Relaxed surfaces of BiScTeO6 (P-31c)

Miller indices refer to the conventional cell with roughly a = 5.4 Å, c = 9.9 Å. A slab's termination, or an adsorbate's site, needn't be the most stable one. Unless it was free, the lattice is the bulk crystal's, which may come from another functional.

A (11-20) slab (8 Bi, 48 O, 8 Sc and 8 Te atoms), relaxed in r2SCAN+rVV10:
72
Lattice="9.2603 0 0 0 9.7247 0 0 0 25.0749" pbc="T T F"
O 6.231 1.46 7.583
O 3.029 6.322 7.583
O 0.221 1.594 7.674
O 2.987 1.659 7.717
O 6.273 6.521 7.717
O 9.04 6.457 7.674
Sc 7.7 2.358 8.433
Sc 1.56 7.221 8.433
Bi 4.746 0.363 8.462
Bi 4.515 5.225 8.462
Te 1.569 2.406 8.669
Te 7.691 7.268 8.669
O 0.156 3.638 9.156
O 9.104 8.501 9.156
O 2.794 3.641 9.508
O 6.466 8.504 9.508
O 6.464 3.609 9.606
O 2.796 8.472 9.606
O 1.608 1.39 10.255
O 7.623 1.419 10.266
O 1.638 6.282 10.266
O 7.652 6.253 10.255
O 4.8 1.454 10.366
O 4.46 6.317 10.366
Te 6.28 2.524 11.133
Te 2.98 7.386 11.133
Sc 3.153 2.53 11.242
Bi 0.048 4.813 11.19
Sc 6.108 7.393 11.242
Bi 9.213 9.675 11.19
O 4.827 3.542 11.887
O 4.433 8.405 11.887
O 7.613 3.508 12.118
O 1.648 8.37 12.118
O 1.702 3.506 12.398
O 7.559 8.368 12.398
O 6.332 1.357 12.677
O 2.929 6.219 12.677
O 2.983 1.355 12.957
O 6.278 6.217 12.957
O 0.197 1.32 13.188
O 9.063 6.182 13.188
Sc 7.783 2.332 13.833
Sc 1.478 7.194 13.833
Bi 4.678 0.049 13.885
Te 1.65 2.339 13.942
Bi 4.582 4.912 13.885
Te 7.61 7.201 13.942
O 0.17 3.408 14.709
O 9.09 8.27 14.709
O 2.992 3.443 14.809
O 6.238 3.472 14.82
O 3.022 8.334 14.82
O 6.268 8.305 14.809
O 1.834 1.253 15.468
O 7.426 6.115 15.468
O 7.424 1.221 15.567
O 1.836 6.084 15.567
O 4.786 1.224 15.919
O 4.474 6.086 15.919
Te 6.199 2.457 16.406
Te 3.061 7.319 16.406
Sc 3.07 2.504 16.642
Bi 0.116 4.499 16.613
Sc 6.19 7.366 16.642
Bi 9.145 9.362 16.613
O 7.617 3.203 17.358
O 4.851 3.268 17.401
O 1.643 8.066 17.358
O 4.409 8.13 17.401
O 1.601 3.403 17.492
O 7.659 8.265 17.492

A (11-20) slab (12 Bi, 72 O, 12 Sc and 12 Te atoms), relaxed in r2SCAN+rVV10 with the first 40 atoms held:
108
Lattice="9.2603 0 0 0 9.7247 0 0 0 30.4214" pbc="T T F"
O 1.639 3.505 12.278
O 7.621 8.367 12.278
O 6.269 1.358 12.796
O 2.991 6.22 12.796
O 2.877 1.358 12.993
O 6.383 6.22 12.993
O 0.114 1.358 13.159
O 9.147 6.22 13.159
Bi 4.63 0 13.874
Te 1.543 2.431 13.874
Sc 7.717 2.431 13.874
Bi 4.63 4.862 13.874
Sc 1.543 7.294 13.874
Te 7.717 7.294 13.874
O 0.114 3.505 14.589
O 9.147 8.367 14.589
O 2.877 3.505 14.755
O 6.383 8.367 14.755
O 6.269 3.505 14.952
O 2.991 8.367 14.952
O 1.639 1.358 15.47
O 7.621 6.22 15.47
O 7.508 1.358 15.667
O 1.753 6.22 15.667
O 4.744 1.358 15.832
O 4.517 6.22 15.832
Bi 0 0 16.547
Sc 3.087 2.431 16.547
Te 6.174 2.431 16.547
Bi 0 4.862 16.547
Te 3.087 7.294 16.547
Sc 6.174 7.294 16.547
O 4.744 3.505 17.262
O 4.517 8.367 17.262
O 7.508 3.505 17.428
O 1.753 8.367 17.428
O 1.639 3.505 17.625
O 7.621 8.367 17.625
O 6.269 1.358 18.143
O 2.991 6.22 18.143
O 6.278 1.349 7.636
O 2.982 6.211 7.636
O 0.232 1.552 7.684
O 3.017 1.671 7.672
O 9.028 6.415 7.684
O 6.243 6.533 7.672
Bi 4.748 0.298 8.486
Sc 7.72 2.278 8.494
Bi 4.512 5.16 8.486
Sc 1.54 7.14 8.494
Te 1.598 2.393 8.635
Te 7.662 7.255 8.635
O 0.182 3.6 9.166
O 9.079 8.462 9.166
O 2.839 3.616 9.495
O 6.422 8.479 9.495
O 6.435 3.511 9.629
O 2.825 8.374 9.629
O 1.669 1.347 10.198
O 7.591 6.209 10.198
O 4.792 1.372 10.421
O 7.628 1.368 10.361
O 1.633 6.23 10.361
O 4.469 6.235 10.421
Sc 3.13 2.481 11.23
Te 6.248 2.463 11.182
Bi 0.001 4.814 11.207
Te 3.012 7.326 11.182
Sc 6.13 7.343 11.23
Bi -0.001 9.676 11.207
O 4.786 3.502 11.903
O 4.475 8.365 11.903
O 7.522 3.526 12.143
O 1.739 8.388 12.143
O 2.891 1.337 18.279
O 6.369 6.199 18.279
O 0.156 1.36 18.518
O 9.105 6.223 18.518
Bi 4.631 0.049 19.214
Te 1.618 2.399 19.239
Sc 7.76 2.382 19.191
Bi 4.63 4.911 19.214
Sc 1.5 7.244 19.191
Te 7.642 7.261 19.239
O 0.162 3.49 20.001
O 9.099 8.352 20.001
O 2.997 3.494 20.06
O 6.263 8.357 20.06
O 6.299 3.515 20.223
O 2.961 8.378 20.223
O 1.805 1.351 20.793
O 7.456 6.213 20.793
O 7.469 1.246 20.926
O 1.791 6.109 20.926
O 4.812 1.262 21.256
O 4.449 6.125 21.256
Te 6.228 2.47 21.787
Te 3.032 7.332 21.787
Sc 3.09 2.585 21.928
Bi 0.118 4.564 21.935
Sc 6.17 7.447 21.928
Bi 9.142 9.427 21.935
O 7.647 3.192 22.749
O 4.862 3.31 22.737
O 1.613 8.054 22.749
O 4.398 8.172 22.737
O 1.648 3.514 22.786
O 7.613 8.376 22.786
